Relaxed structures: amorphous Al79Zr21 oxynitride with 25% N

A learned potential made each cell by melting and quenching, and DFT then relaxed it at 0 K.

A cell of the glass, with its volume free (Al33N15O45Zr9), relaxed in r2SCAN+rVV10:
102
Lattice="10.4453 0 0 0 10.4453 0 0 0 10.4453" pbc="T T T"
Zr 9.772 1.666 0.044
Al 2.734 2.845 0.049
O 5.201 2.364 0.156
Al 3.509 6.106 0.274
Al 8.26 6.826 0.451
N 2.55 7.665 0.564
Al 0.901 6.78 0.68
N 6.6 7.61 0.794
Al 6.702 1.838 1.021
Al 5.092 4.003 1.012
O 9.806 7.717 1.062
Al 7.152 9.363 1.183
N 0.035 10.318 1.246
O 3.08 10.375 1.239
O 8.446 2.085 1.431
O 8.541 5.435 1.375
O 3.429 2.963 1.631
N 4.475 5.643 1.848
N 6.246 0.33 2.029
O 6.377 3.349 2.051
O 1.498 5.976 2.133
Al 5.616 7.084 2.264
Al 1.564 10.335 2.268
Al 4.51 10.284 2.393
Zr 8.281 3.937 2.5
Al 2.757 7.614 2.482
O 4.457 8.482 2.544
Al 9.932 8.896 2.544
O 8.132 9.188 2.667
O 10.38 3.485 2.786
N 1.389 8.678 3.139
Al 2.933 2.344 3.164
Al 1.023 4.78 3.327
N 1.528 1.205 3.597
Al 3.872 5.152 3.597
O 4 0.976 3.687
O 6.666 6.84 3.656
Al 7.185 0.449 3.775
Al 10.379 2.054 3.834
O 2.559 3.968 3.797
O 8.726 1.394 3.999
O 3.219 6.75 4.058
O 9.597 8.191 4.192
Al 7.835 8.054 4.279
N 8.13 4.325 4.465
Al 0.733 7.535 4.542
O 5.061 4.569 4.696
N 0.463 5.683 4.794
O 6.86 9.476 4.89
O 6.492 1.797 4.974
Al 2.702 0.473 5.088
Al 8.091 2.58 5.409
O 10.176 2.923 5.439
Zr 6.599 5.461 5.47
Al 3.474 7.757 5.517
O 3.813 9.512 5.492
Al 9.56 4.736 5.756
O 8.04 6.945 5.795
O 5.101 7.466 6.077
Al 5.26 1.868 6.235
N 1.721 7.663 6.201
Al 5.599 9.194 6.172
O 3.491 1.612 6.311
N 1.212 0.405 6.384
Al 1.446 5.781 6.397
Al 10.429 1.731 6.728
O 8.68 1.391 6.803
O 8.003 4.001 6.757
O 2.971 5.086 6.846
O 5.795 0.328 7.123
O 9.324 8.903 7.227
N 0.03 5.218 7.438
Al 8.187 7.59 7.37
Zr 0.929 9.116 7.445
O 6.135 5.617 7.596
Al 2.32 1.27 7.733
N 5.505 2.939 7.729
O 6.785 8.649 7.688
O 1.008 2.563 7.894
Zr 8.015 0.015 8.148
Zr 4.362 4.708 8.128
Zr 7.261 3.801 8.656
O 2.384 9.932 8.707
Al 10.071 6.39 8.764
Al 0.381 3.942 8.93
O 10.015 0.225 8.984
Zr 5.202 1.138 9.034
N 8.265 6.675 9.013
O 3.239 1.864 9.126
O 4.212 6.655 9.167
Zr 6.012 7.413 9.203
O 0.367 7.993 9.226
O 9.183 3.357 9.313
N 7.281 1.412 9.524
O 4.918 9.441 9.68
O 3.259 4.475 9.976
O 5.997 4.767 10
O 0.502 5.482 9.996
Al 3.183 9.252 10.187
O 8.182 9.417 10.159
Al 9.972 9.245 10.251
O 0.988 2.831 10.44

A cell of the glass, with its volume free (Al33N15O45Zr9), relaxed in r2SCAN+rVV10:
102
Lattice="10.5416 0 0 0 10.5416 0 0 0 10.5416" pbc="T T T"
O 2.753 5.862 0.133
O 6.443 2.662 0.28
O 1.029 3.461 0.343
Al 0.477 9.115 0.537
Al 4.054 4.628 0.563
Al 6.63 5.573 0.613
O 10.024 6.049 0.735
N 4.339 0.61 0.844
O 7.998 4.497 0.932
Al 9.069 0.542 0.98
O 7.461 7.108 0.959
Al 3.015 7.345 1.078
Al 6.879 8.744 1.309
N 0.221 0.105 1.4
O 8.658 2.174 1.504
O 1.411 7.954 1.496
O 5.512 4.714 1.806
O 8.076 9.923 1.864
Al 1.46 3.499 2.058
O 3.077 4.14 2.051
O 4.101 6.807 2.312
Zr 6.828 3.029 2.367
Al 4.356 10.405 2.46
Zr 9.228 5.435 2.57
N 5.818 9.161 2.809
Al 0.598 0.616 3.041
O 3.149 9.158 2.978
O 1.548 2.094 3.122
Al 1.413 8.291 3.308
N 0.465 4.46 3.386
Al 7.308 10.175 3.442
O 10.431 7.147 3.522
N 8.098 3.959 3.649
Zr 4.048 4.944 3.636
Al 4.604 7.988 3.617
O 7.916 6.51 3.737
N 6.92 1.395 3.775
O 3.995 0.796 3.941
O 9.914 1.599 4.335
O 2.293 7.068 4.309
N 1.017 9.859 4.304
Al 0.62 2.917 4.445
N 5.369 3.582 4.39
Al 1.017 5.839 4.584
O 5.206 6.4 4.577
Al 5.321 1.724 4.662
Al 8.323 2.371 4.768
Al 2.956 10.053 4.819
N 8.326 9.699 4.935
Zr 6.935 5.116 5.027
Zr 9.037 7.622 5.082
O 2.652 4.936 5.299
O 4.119 8.694 5.256
Al 10.117 10.227 5.47
O 1.354 2.875 6.02
N 10.457 6.164 6.038
O 8.591 3.865 6.069
O 5.475 0.714 6.152
Zr 3.642 6.905 6.261
Al 7.182 10.504 6.273
O 2.74 0.292 6.397
O 7.841 1.609 6.427
N 7.758 6.687 6.357
O 10.453 0.741 6.818
O 10.17 8.817 6.75
Al 2.596 3.947 6.913
Al 1.558 1.435 7.077
O 6.469 4.345 7.291
Al 0.54 7.38 7.297
Al 7.657 3.035 7.413
O 3.867 5.063 7.416
Al 4.242 0.81 7.454
Zr 8.997 5.453 7.484
N 2.299 7.596 7.522
O 5.34 7.105 7.604
O 3.188 2.328 7.696
Al 7 7.734 7.729
N 7.451 9.514 7.762
Al 5.365 5.4 8.202
O 1.535 4.153 8.424
O 3.885 10.019 8.577
Zr 10.04 10.385 8.614
O 5.648 1.202 8.793
O 1.094 1.367 8.844
O 8.567 3.612 8.817
N 10.288 6.551 8.759
Al 2.678 8.766 8.797
O 7.691 6.589 8.973
Al 7.034 0.03 9.166
O 1.148 9.335 9.433
Al 2.039 2.73 9.463
N 8.575 0.915 9.721
Zr 0.934 5.39 9.937
O 5.347 5.339 9.961
Al 8.983 7.079 10.14
O 3.674 3.129 10.175
Al 4.56 9.812 10.218
Al 4.966 1.921 10.317
O 3.571 8.368 10.345
O 9.43 8.78 10.285
O 6.276 9.383 10.299
Al 8.204 2.826 10.4

A cell of the glass, with its volume free (Al32N14O43Zr8), relaxed in r2SCAN+rVV10:
97
Lattice="10.2432 0 0 0 10.2432 0 0 0 10.2432" pbc="T T T"
O 7.806 3.6 0.024
O 2.143 5.865 0.036
O 7.01 6.216 0.038
O 3.324 8.875 0.048
O 1.246 0.423 0.367
N 2.353 3.077 0.468
O 9.922 7.986 0.684
Al 3.554 4.508 0.97
O 6.098 9.04 1.133
Al 7.452 10.197 1.128
O 9.183 1.469 1.242
N 5.282 3.85 1.343
O 4.653 6.957 1.324
Al 6.433 7.267 1.315
Al 2.173 1.518 1.499
O 6.667 1.47 1.546
Al 7.946 2.743 1.51
Al 4.29 9.174 1.467
N 3.875 0.768 1.94
Al 5.075 2.104 1.882
O 2.94 5.29 2.501
O 8.418 9.645 2.52
Zr 9.741 7.89 2.694
Al 9.725 0.734 2.801
O 1.013 1.841 2.808
N 7.538 7.12 2.782
O 9.939 5.755 2.859
N 7.718 3.83 2.977
O 0.607 9.628 3.029
Al 5.888 4.154 3.056
Al 3.959 6.702 3.073
N 3.831 8.623 3.231
Al 8.261 5.534 3.342
O 1.381 7.375 3.583
Al 4.32 0.132 3.748
O 5.025 2.673 3.68
O 5.39 5.675 3.744
Al 2.025 9.017 3.868
Zr 1.415 5.337 3.966
O 8.814 1.501 4.151
O 6.049 0.073 4.354
O 2.68 0.492 4.436
Al 1.352 2.282 4.445
Zr 7.074 8.372 4.429
Al 8.551 3.342 4.633
O 0.12 3.627 4.635
O 2.579 3.536 4.727
O 3.355 6.401 4.877
O 9.04 8.045 4.868
Al 7.404 1.008 5.143
O 8.269 5.201 5.11
Al 4.204 3.03 5.223
Al 5.024 5.954 5.526
O 7.173 2.681 5.644
O 1.23 8.96 5.725
N 6.046 7.477 5.88
N 0.863 5.763 6.066
O 4.102 1.567 6.243
O 1.079 1.899 6.179
N 4.999 4.274 6.282
Zr 2.335 0.315 6.514
Al 9.27 5.694 6.483
Zr 2.289 7.197 6.503
N 7.96 10.063 6.462
Al 0.924 3.787 6.604
O 3.709 8.941 6.641
Zr 9.523 8.857 6.728
Al 6.482 3.425 7.18
O 9.465 4.046 7.187
Al 5.373 8.654 7.154
O 3.696 6.179 7.511
N 8.837 7.071 7.793
Al 3.959 4.357 7.899
O 5.746 0.047 7.961
Al 4.526 1.31 7.971
Al 7.446 0.561 8.11
O 7.674 2.285 8.088
N 2.148 3.771 8.052
O 6.938 4.858 8.194
O 5.127 2.874 8.431
O 0.223 9.907 8.383
N 2.863 0.749 8.487
Al 7.114 6.611 8.512
N 1.777 7.83 8.505
O 5.647 7.65 8.604
Al 8.913 3.481 8.818
Al 1.904 2.185 9.046
O 0.051 2.289 9.127
Al 1.949 9.56 9.339
Zr 0.135 6.916 9.399
Zr 3.676 7.025 9.437
O 10.002 4.913 9.575
O 4.464 5.034 9.573
O 8.14 0.017 9.678
Al 1.412 4.37 9.723
Al 9.843 0.722 9.861
Al 6.242 4.495 10.027

A cell of the glass, with its volume free (Al33N15O45Zr9), relaxed in r2SCAN+rVV10:
102
Lattice="10.4257 0 0 0 10.4257 0 0 0 10.4257" pbc="T T T"
O 4.935 5.422 0.038
Al 4.546 7.105 0.138
O 7.473 2.202 0.241
Al 0.938 3.368 0.344
O 7.885 5.79 0.275
O 2.47 4.219 0.371
Al 10.203 9.24 0.365
N 10.162 7.342 0.553
O 4.876 3.1 0.671
Zr 6.694 4.106 0.731
O 5.202 10.092 0.977
O 2.306 1.162 1.075
Zr 9.155 1.532 1.16
Al 3.383 10.161 1.23
Zr 1.576 6.862 1.44
Al 3.881 4.298 1.545
Al 8.525 6.977 1.457
O 2.413 8.661 1.715
O 5.076 7.601 1.801
N 7.819 8.543 1.926
N 10.394 10.307 1.931
N 0.251 2.805 1.992
Al 6.116 9.038 2.073
O 8.14 3.69 2.229
O 3.202 5.799 2.343
O 5.767 4.917 2.426
Al 8.927 9.602 2.847
O 8.202 0.817 2.904
Zr 1.394 1.262 2.928
Al 9.764 4.158 2.864
O 8.949 5.996 2.905
O 3.194 0.04 3.095
O 3.384 3.39 3.056
O 0.816 5.157 3.303
O 0.879 7.643 3.408
Zr 4.641 6.486 3.591
Al 2.145 8.869 3.574
O 5.842 10.013 3.604
O 6.283 2.597 3.691
Al 6.845 0.987 3.935
Zr 7.175 4.557 3.976
Al 2.179 4.319 4.061
Al 10.212 6.489 4.107
Al 4.668 2.974 4.203
O 6.657 6.663 4.326
N 3.738 8.202 4.408
O 8.866 9.06 4.549
O 1.12 10.1 4.472
Al 4.287 10.184 4.508
O 9.229 4.112 4.568
O 1.536 2.75 4.656
O 5.198 4.557 4.884
O 4.16 1.553 5.039
O 2.99 5.42 5.188
Al 7.763 7.725 5.253
O 9.766 1.363 5.532
Al 10.076 10.019 5.485
O 7.119 0.899 5.692
N 9.323 6.611 5.779
O 7.533 3.731 6.139
Al 0.858 2.148 6.157
Al 8.305 2.054 6.292
Al 9.304 4.755 6.289
N 4.55 9.959 6.35
Al 4.192 4.957 6.483
Zr 4.256 7.993 6.454
N 6.802 8.455 6.633
Al 6.329 10.174 6.832
O 0.112 3.582 6.963
O 4.429 3.312 7.101
N 1.802 0.903 7.18
Zr 3.839 1.339 7.18
N 10.066 9.432 7.214
N 5.657 5.965 7.335
Al 9.65 7.633 7.392
N 2.544 8.126 7.437
Al 6.858 4.591 7.59
Al 1.462 9.55 7.693
O 3.042 5.274 7.974
N 8.594 1.868 8.064
O 8.625 4.813 8.063
Al 6.645 7.401 8.119
N 5.849 0.621 8.411
O 0.343 6.604 8.351
Al 2.115 6.693 8.477
Al 9.785 3.295 8.622
O 8.347 7.309 8.593
Al 9.776 0.481 8.685
O 6.311 3.572 8.927
Al 7.014 1.867 9.013
O 3.183 2.166 9.056
Zr 4.088 3.901 9.192
O 5.462 8.137 9.354
O 0.888 9.86 9.444
Al 9.373 6.056 9.523
Al 5.101 9.921 9.623
Al 1.982 0.981 9.697
N 0.32 1.986 9.669
O 3.36 10.107 9.76
O 10.201 4.488 9.986
O 8.902 10.312 10.122
O 2.774 7.013 10.154

A cell of the glass, with its volume free (Al33N15O45Zr9), relaxed in r2SCAN+rVV10:
102
Lattice="10.4081 0 0 0 10.4081 0 0 0 10.4081" pbc="T T T"
O 8.44 1.803 0
Zr 2.823 3.798 0.028
O 2.108 8.141 0.081
Al 3.738 8.745 0.133
O 7.197 7.202 0.28
Al 9.719 0.556 0.399
Zr 5.391 6.067 0.429
Al 0.959 6.914 0.675
Al 4.441 0.891 0.787
O 4.287 2.612 0.905
O 8.395 9.881 0.854
N 6.453 4.378 1.075
O 6.037 0.447 1.336
O 4.756 7.938 1.333
O 3.699 5.415 1.437
Al 8.146 4.904 1.545
Al 8.428 8.148 1.458
O 3.088 0.17 1.582
Al 0.138 2.948 1.612
N 0.195 1.044 1.908
O 1.894 3.181 2.087
Al 5.449 3.257 2.145
Al 1.964 1.236 2.336
O 1.16 6.3 2.296
O 8.327 6.404 2.541
N 9.248 3.813 2.613
Al 2.9 6.358 2.678
O 9.653 8.47 2.828
O 7.007 8.724 2.754
Al 6.71 0.297 2.988
Al 5.086 8.382 3
O 3.145 8.031 3.202
Al 9.889 10.181 3.178
N 6.471 2.257 3.327
O 4.2 3.392 3.407
Al 8.277 2.532 3.688
Zr 10.069 5.802 3.782
O 5.134 9.967 3.806
N 8.427 0.629 3.873
Al 2.469 3.491 3.906
O 2.217 1.691 4.001
O 5.749 7.064 4.081
Al 7.561 7.508 4.052
O 3.375 5.647 4.205
Al 1.827 8.497 4.283
O 0.866 9.971 4.3
O 1.017 4.473 4.494
O 1.026 7.069 4.921
Al 4.967 5.807 5.002
Zr 5.155 2.574 5.05
O 6.132 4.47 5.147
N 8.517 6.188 5.266
Al 1.942 0.631 5.374
O 8.638 3.174 5.416
Al 7.791 0.037 5.489
O 7.754 8.665 5.502
O 2.889 9.307 5.483
Al 4.764 10.083 5.529
O 6.197 0.802 5.749
O 3.123 3.593 5.654
O 3.706 1.106 6.017
Al 7.726 4.647 5.957
Zr 2.192 5.68 6.007
Al 9.63 2.245 6.629
N 0.981 1.625 6.66
N 4.359 5.897 6.713
Al 8.622 7.414 6.701
O 8.637 0.799 6.83
Al 2.33 2.875 7.056
O 5.158 2.875 7.167
Al 3.168 8.742 7.156
N 4.911 9.329 7.193
O 9.635 8.76 7.323
O 1.482 4.397 7.45
Al 5.256 4.549 7.628
N 2.228 7.221 7.611
O 7.06 4.55 7.661
O 9.691 6.356 7.98
O 7.357 7.319 8.02
Zr 4.648 1.08 8.089
O 9.272 3.178 8.091
O 2.206 9.808 8.122
Al 8.902 10.122 8.162
Al 6.086 8.52 8.34
Al 1.387 0.924 8.423
Al 3.694 6.413 8.371
N 2.851 2.139 8.724
Zr 0.669 8.317 8.738
O 7.267 9.826 8.872
Zr 0.035 4.661 8.958
N 10.368 0.074 9.203
N 4.399 4.928 9.276
O 4.697 7.646 9.265
O 6.132 1.756 9.387
Zr 7.556 3.377 9.397
Al 8.447 6.715 9.449
O 4.4 10.22 9.802
O 1.574 5.538 10.079
N 8.732 4.932 10.159
O 0.703 3.144 10.305
Al 7.138 0.487 10.357
N 9.841 7.623 10.371

A cell of the glass, with its volume free (Al33N15O45Zr9), relaxed in r2SCAN+rVV10:
102
Lattice="10.5212 0 0 0 10.5212 0 0 0 10.5212" pbc="T T T"
Al 9.171 5.568 0.02
Al 1.264 7.795 0.352
O 3.011 8.646 0.433
Al 6.205 0.355 0.512
Zr 9.097 8.686 0.6
O 5.262 1.872 0.751
N 10.057 6.942 0.791
O 9.011 4.134 1.013
Al 1.62 0.434 1.106
O 9.17 1.529 1.223
N 0.499 9.414 1.216
Al 2.3 4.709 1.301
Al 5.193 5.284 1.277
N 2.033 6.515 1.492
Al 10.249 3.008 1.785
O 4.952 6.992 1.934
Al 3.357 7.646 1.918
O 7.073 0.227 2.015
O 1.115 1.888 2.003
N 3.881 4.16 2.041
O 6.778 5.416 2.045
O 7.526 8.24 2.034
O 0.809 4.408 2.215
Al 0.264 6.191 2.399
Al 5.18 2.698 2.456
O 6.952 2.906 2.487
O 2.552 10.504 2.582
Al 8.079 1.598 2.698
Al 8.051 4.361 2.694
Al 6.548 6.951 2.861
O 9.145 5.786 3.034
Al 0.997 9.076 3.059
O 9.338 2.857 3.332
Al 7.2 9.551 3.316
O 4.691 1.295 3.445
O 2.864 8.367 3.519
Al 3.948 10.085 3.743
N 0.382 7.461 3.83
Al 3.596 4.467 3.897
O 5.537 9.262 3.881
Zr 1.725 1.454 4.017
O 5.245 3.919 4.083
O 0.284 10.314 4.15
O 7.959 0.705 4.298
N 8.205 8.644 4.646
O 8.02 4.425 4.653
N 6.637 6.598 4.724
Al 1.957 7.219 4.717
N 2.908 2.971 4.794
Zr 9.022 6.651 4.862
N 2.858 5.702 5.027
Al 9.251 10.053 4.973
Al 9.435 3.383 5.083
Al 4.389 1.829 5.156
N 3.181 0.276 5.299
O 0.426 2.259 5.406
O 10.424 4.836 5.508
Zr 6.274 4.579 5.637
Zr 6.199 8.323 5.822
O 5.918 2.317 5.943
Zr 1.69 4.111 6.064
Al 7.408 1.247 6.182
O 4.206 8.227 6.205
O 1.863 7.843 6.451
O 9.011 0.103 6.586
N 8.686 2.596 6.591
Al 2.793 9.496 6.585
O 4.927 5.525 6.89
Al 3.453 6.594 6.861
O 9.66 7.254 6.933
O 6.44 10.452 6.922
Zr 0.03 1.247 7.271
O 0.95 9.947 7.279
O 7.35 5.019 7.458
O 2.245 5.364 7.594
O 1.601 2.699 7.715
Al 0.454 8.255 7.735
N 6.81 8.019 7.873
Zr 8.554 3.624 8.286
Al 8.493 7.459 8.265
O 3.273 9.844 8.259
Al 6.624 9.744 8.528
Zr 5.914 6.07 8.636
O 4.101 7.133 8.656
O 4.17 2.341 8.869
Al 1.268 5.522 9.018
O 9.911 1.85 9.072
O 10.099 4.967 9.084
O 1.294 7.324 9.124
O 9.573 8.635 9.073
Al 2.448 2.761 9.243
Al 3.881 0.633 9.281
N 7.265 2.488 9.369
Al 3.916 8.65 9.438
O 7.909 6.424 9.646
N 5.215 9.966 9.812
Al 5.587 2.999 9.855
O 7.732 10.343 9.976
Al 8.566 1.432 10.098
O 2.018 4.242 10.105
N 5.375 4.782 10.089
O 2.365 1.155 10.163
